Relaxed surfaces of WO3 (P63)

Miller indices refer to the conventional cell with roughly a = 7.4 Å, c = 7.7 Å. A slab's termination, or an adsorbate's site, needn't be the most stable one. Unless it was free, the lattice is the bulk crystal's, which may come from another functional.

A (10-10) slab (36 O and 12 W atoms), relaxed in r2SCAN+U with the first 20 atoms held:
48
Lattice="7.3719 0 0 0 7.6057 0 0 0 27.5638" pbc="T T F"
O 3.714 2.038 11.465
O 3.654 5.557 11.463
W 1.936 2.05 11.752
O 1.673 3.817 11.824
W 5.409 5.853 11.768
O 5.718 3.817 11.858
O 5.34 0.014 12.031
O 2.013 0.014 12.065
W 5.649 2.05 12.122
W 1.75 5.853 12.137
O 0.032 1.754 12.427
O 7.343 5.841 12.424
O 2.335 2.038 13.756
O 5.008 2.038 13.805
O 2.363 5.557 13.81
O 5.041 5.557 13.754
O 3.705 0.014 14.93
W 3.899 5.853 15.121
W 3.473 2.05 15.152
O 3.666 3.817 15.344
O 6.537 1.992 7.346
O 0.83 5.557 7.354
W 7.097 1.934 8.946
W 0.273 5.738 8.946
O 0.013 7.599 8.886
O 7.352 3.796 9.163
O 1.438 1.796 10.025
O 5.931 5.795 10.033
O 5.74 1.775 10.107
O 1.634 5.794 10.106
O 5.156 1.763 16.408
O 2.215 5.828 16.408
O 4.954 5.813 16.55
O 2.419 1.758 16.556
W 5.507 1.913 18.113
W 1.866 5.761 18.117
O 7.371 1.816 18.206
O 0.002 5.609 18.188
O 5.512 3.712 18.376
O 1.853 3.79 18.438
O 1.818 7.517 18.568
O 5.559 7.592 18.611
O 3.786 1.811 18.85
W 1.859 1.962 18.755
O 3.591 5.615 18.831
W 5.522 5.742 18.752
O 1.594 1.949 20.421
O 5.782 5.565 20.41

A (11-20) slab (54 O and 18 W atoms), relaxed in r2SCAN+U with the first 32 atoms held:
72
Lattice="7.6057 0 0 0 12.7685 0 0 0 25.8617" pbc="T T F"
W 2.05 6.4 10.875
O 2.038 2.713 11.116
O 5.557 2.71 11.056
O 0.014 6.177 11.107
O 3.817 6.591 11.068
O 1.754 10.059 11.12
O 5.841 10.056 11.059
W 5.853 6.369 11.301
O 5.557 5.002 12.443
O 2.038 5.052 12.41
O 1.754 7.712 12.411
O 5.841 7.765 12.439
O 0.014 3.279 12.742
W 5.853 3.015 12.811
O 3.817 9.456 12.761
W 5.853 9.769 12.838
W 2.05 9.384 13.024
O 3.817 3.105 13.12
W 2.05 3.369 13.051
O 0.014 9.697 13.1
O 1.754 1.383 13.419
O 2.038 11.387 13.423
O 5.841 1.332 13.451
O 5.557 11.441 13.451
W 2.05 0.016 14.561
O 5.841 3.671 14.745
O 5.557 9.094 14.742
O 3.817 0.207 14.754
O 1.754 3.674 14.806
O 2.038 9.097 14.802
O 0.014 12.561 14.793
W 5.853 12.753 14.987
O 7.499 0.031 6.713
O 5.639 3.737 7.338
O 5.455 9.072 7.358
W 7.436 0.026 8.393
O 0.147 9.258 8.736
O 1.332 1.34 8.842
O 6.29 1.408 8.811
O 6.296 11.398 8.799
O 3.656 2.961 8.91
O 1.346 11.5 8.856
W 5.842 3.393 8.98
W 5.907 9.402 8.952
O 0.107 3.567 9.074
O 3.631 9.806 9.081
W 1.933 2.984 9.401
W 1.88 9.825 9.396
O 2.076 4.989 9.718
O 1.877 7.803 9.732
O 5.551 5.018 9.778
O 5.747 7.776 9.779
O 1.748 1.366 16.084
O 5.879 1.395 16.143
O 5.68 11.35 16.13
O 1.945 11.377 16.082
W 5.736 3.4 16.46
W 5.683 9.328 16.466
O 3.91 2.818 16.787
O 7.434 9.347 16.781
W 2.039 2.992 16.882
W 2.104 9.751 16.91
O 7.459 3.423 16.952
O 5.135 5.045 17.02
O 5.149 7.653 17.006
O 2.487 4.976 17.051
O 2.493 7.754 17.062
O 3.95 9.895 17.125
W 3.633 6.358 17.469
O 1.836 2.647 18.523
O 1.652 10.081 18.504
O 3.696 6.354 19.149

A (10-10) slab (36 O and 12 W atoms), relaxed in r2SCAN+U with the first 20 atoms held:
48
Lattice="7.3719 0 0 0 7.6057 0 0 0 26.1812" pbc="T T F"
O 3.714 2.038 11.465
O 3.654 5.557 11.463
W 1.936 2.05 11.752
O 1.673 3.817 11.824
W 5.409 5.853 11.768
O 5.718 3.817 11.858
O 5.34 0.014 12.031
O 2.013 0.014 12.065
W 5.649 2.05 12.122
W 1.75 5.853 12.137
O 0.032 1.754 12.427
O 7.343 5.841 12.424
O 2.335 2.038 13.756
O 5.008 2.038 13.805
O 2.363 5.557 13.81
O 5.041 5.557 13.754
O 3.705 0.014 14.93
W 3.899 5.853 15.121
W 3.473 2.05 15.152
O 3.666 3.817 15.344
O 0.83 2.528 6.789
O 1.223 5.542 7.38
O 1.295 1.577 7.511
O 5.673 1.848 7.525
W 6.942 1.967 8.634
O 7.193 7.506 8.593
W 0.303 5.735 8.797
O 7.149 3.853 8.867
O 1.333 1.775 10.123
O 1.484 5.826 10.143
O 5.97 5.812 10.092
O 6.003 1.78 10.203
O 2.128 1.835 16.52
O 2.259 5.859 16.456
O 4.965 5.805 16.649
O 4.943 1.788 16.688
W 1.901 5.756 18.181
W 1.719 1.94 18.282
O 1.763 3.86 18.251
O 1.698 0.046 18.413
W 5.287 2.033 18.39
O 5.411 3.847 18.489
W 5.557 5.913 18.476
O 7.253 1.987 18.643
O 0.008 5.71 18.761
O 5.436 0.123 18.91
O 3.49 1.993 19.044
O 3.526 5.796 18.955

A (11-21) slab (72 O and 24 W atoms), relaxed in r2SCAN+U with the first 36 atoms held:
96
Lattice="10.5921 0 0 2.896 10.1885 0 0 0 27.8376" pbc="T T F"
W 2.855 2.137 11.614
O 5.076 5.567 11.732
O 6.945 3.515 11.86
O 9.617 3.113 12.04
O 4.307 2.994 12.21
O 5.623 8.14 12.363
O 3.069 0.586 12.512
O 1.609 2.946 12.632
W 5.716 4.337 12.889
W 10.863 4.446 12.997
O 3.212 7.031 12.98
W 7.247 9.253 12.973
O 7.845 1.325 13.101
O 9.429 5.459 13.419
O 8.03 7.735 13.544
O 5.485 0.252 13.681
O 6.802 5.397 13.834
O 12.084 5.278 14.004
O 4.178 4.819 14.142
O 5.985 2.852 14.265
O 10.395 3.247 14.581
O 6.17 9.262 14.708
W 6.785 1.346 14.847
W 3.169 6.153 14.823
W 8.317 6.263 14.931
O 10.538 9.693 15.049
O 12.406 7.64 15.177
O 4.486 7.238 15.357
O 9.768 7.119 15.527
O 8.189 2.076 15.68
O 8.531 4.711 15.829
O 7.07 7.071 15.949
W 11.177 8.462 16.206
O 5.778 0.968 16.297
W 9.813 3.19 16.29
W 5.733 8.572 16.314
O 8.964 3.483 6.85
O 6.714 7.106 7.394
O 5.657 1.957 8.013
O 10.222 1.3 8.213
W 9.735 3.051 8.296
O 11.249 4.084 8.545
O 4.365 9.498 8.465
O 7.19 9.637 8.501
O 9.703 9.725 8.794
O 11.182 6.556 8.948
W 7.008 7.865 8.878
O 12.264 9.008 9.026
W 5.433 0.865 9.278
O 8.696 7.394 9.334
W 0.339 0.002 9.528
W 10.634 8.297 9.479
O 8.569 3.133 9.638
W 1.647 5.222 9.825
O 5.588 7.387 9.955
O 3.931 1.533 10.104
O 3.013 6.322 10.116
O 2.482 3.71 10.31
O 1.331 1.219 10.458
O 6.654 1.4 10.569
O 9.282 0.743 10.78
O 3.45 8.864 10.932
O 10.664 8.351 11.169
O 7.739 9.277 11.279
O 11.263 5.305 11.357
W 8.263 1.997 11.484
W 4.299 7.367 11.517
O 2.727 5.504 16.418
O 4.282 9.645 16.767
O 10.923 4.483 16.901
O 10.627 1.772 16.983
O 12.242 9.639 17.186
O 6.93 9.477 17.307
O 9.674 8.974 17.468
O 11.485 7.094 17.612
O 5.337 7.415 17.831
O 8.769 3.386 18.071
W 11.998 5.449 18.23
W 3.164 10.151 18.224
W 8.512 10.15 18.212
O 2.337 3.63 18.296
O 4.511 1.619 18.53
O 6.999 1.162 18.859
O 5.416 4.681 18.877
O 1.761 0.878 19.039
O 3.284 8.732 19.144
W 2.976 2.24 19.215
O 2.902 6.009 19.214
W 4.767 6.251 19.163
W 8.384 2.204 19.358
O 9.78 1.025 19.471
O 10.912 5.154 19.497
O 8.153 9.397 19.688
O 5.336 6.772 20.679
O 8.122 2.974 20.841
O 3.151 2.642 20.852

A (21-30) slab (90 O and 30 W atoms), relaxed in r2SCAN+U with the first 59 atoms held:
120
Lattice="7.6057 0 0 0 19.5042 0 0 0 29.2779" pbc="T T F"
O 0.014 9.142 11.719
W 5.853 18.752 11.736
O 5.841 2.914 12.196
O 1.754 2.905 12.256
O 2.038 10.741 12.356
O 5.557 10.788 12.393
W 5.853 15.174 12.585
O 0.014 15.446 12.567
O 2.038 17.25 12.577
O 5.557 17.194 12.599
O 5.841 13.399 12.896
O 1.754 13.456 12.874
O 3.817 15.204 12.906
W 2.05 15.476 12.888
O 1.754 0.357 13.08
O 5.841 0.404 13.118
O 5.557 8.24 13.217
O 2.038 8.231 13.277
W 2.05 11.897 13.737
O 3.817 2.004 13.754
W 5.853 2.296 13.888
O 0.014 11.635 13.923
W 2.05 1.883 13.998
O 3.817 12.049 13.963
O 0.014 2.176 14.132
W 5.853 11.786 14.149
O 5.841 15.452 14.609
O 1.754 15.444 14.669
O 2.038 3.775 14.769
O 5.557 3.823 14.806
W 5.853 8.208 14.998
O 0.014 8.48 14.98
O 5.557 10.228 15.012
O 2.038 10.284 14.99
O 5.841 6.434 15.309
O 1.754 6.49 15.287
O 3.817 8.238 15.319
W 2.05 8.51 15.301
O 1.754 12.895 15.493
O 5.841 12.943 15.531
O 5.557 1.274 15.63
O 2.038 1.265 15.69
W 2.05 4.932 16.15
O 3.817 14.542 16.167
O 0.014 4.669 16.336
W 5.853 14.835 16.301
O 3.817 5.083 16.376
W 2.05 14.422 16.411
O 0.014 14.714 16.545
W 5.853 4.821 16.562
O 5.841 8.487 17.022
O 1.754 8.478 17.082
O 2.038 16.314 17.182
O 5.557 16.361 17.219
W 5.853 1.242 17.411
O 0.014 1.514 17.393
O 2.038 3.318 17.403
O 5.557 3.262 17.425
W 2.05 1.544 17.714
O 1.857 5.231 7.444
O 5.807 16.222 7.571
O 1.859 7.902 7.754
O 1.774 14.882 8.052
O 5.569 2.528 8.334
W 1.981 6.452 8.624
O 7.281 6.401 8.713
O 4.029 6.46 8.741
W 5.586 16.334 9.25
O 3.744 16.166 9.301
W 1.781 15.875 9.426
W 5.69 6.236 9.493
O 7.557 16.15 9.577
O 5.91 9.866 9.803
O 1.931 17.852 9.824
O 5.638 18.028 9.855
W 5.82 2.591 10.01
O 0.092 2.836 9.973
O 1.922 4.773 10.122
O 5.656 4.628 10.208
O 3.721 2.754 10.256
O 1.802 0.967 10.43
O 5.806 0.884 10.526
W 1.945 3.038 10.514
O 1.772 7.477 10.511
O 5.58 15.054 10.785
O 5.738 7.329 10.866
O 2.008 14.919 10.929
O 3.677 9.157 11.191
W 2.03 18.914 11.288
W 5.523 9.323 11.369
O 0.024 18.628 11.544
O 3.804 18.965 11.533
W 1.783 8.858 11.667
O 1.838 19.016 17.646
O 5.849 18.997 17.763
O 3.94 1.316 17.867
O 5.604 13.612 17.93
O 1.754 5.722 18
O 5.801 5.883 18.02
O 1.982 13.724 18.092
W 2.022 17.468 18.514
O 3.774 7.557 18.652
W 5.715 7.879 18.662
W 1.892 7.271 18.848
O 7.595 7.649 18.927
O 0.081 17.494 18.879
O 3.788 17.654 18.894
W 5.845 17.6 19.186
O 1.681 1.494 19.383
O 7.59 14.466 19.569
O 5.569 9.193 19.728
W 5.607 14.156 19.651
O 3.748 14.417 19.729
W 1.805 14.497 19.939
O 1.912 16.331 20.137
O 5.689 16.049 20.158
O 5.805 18.745 20.429
O 1.98 6.917 20.503
O 5.74 12.861 20.733
O 1.783 13.674 21.413
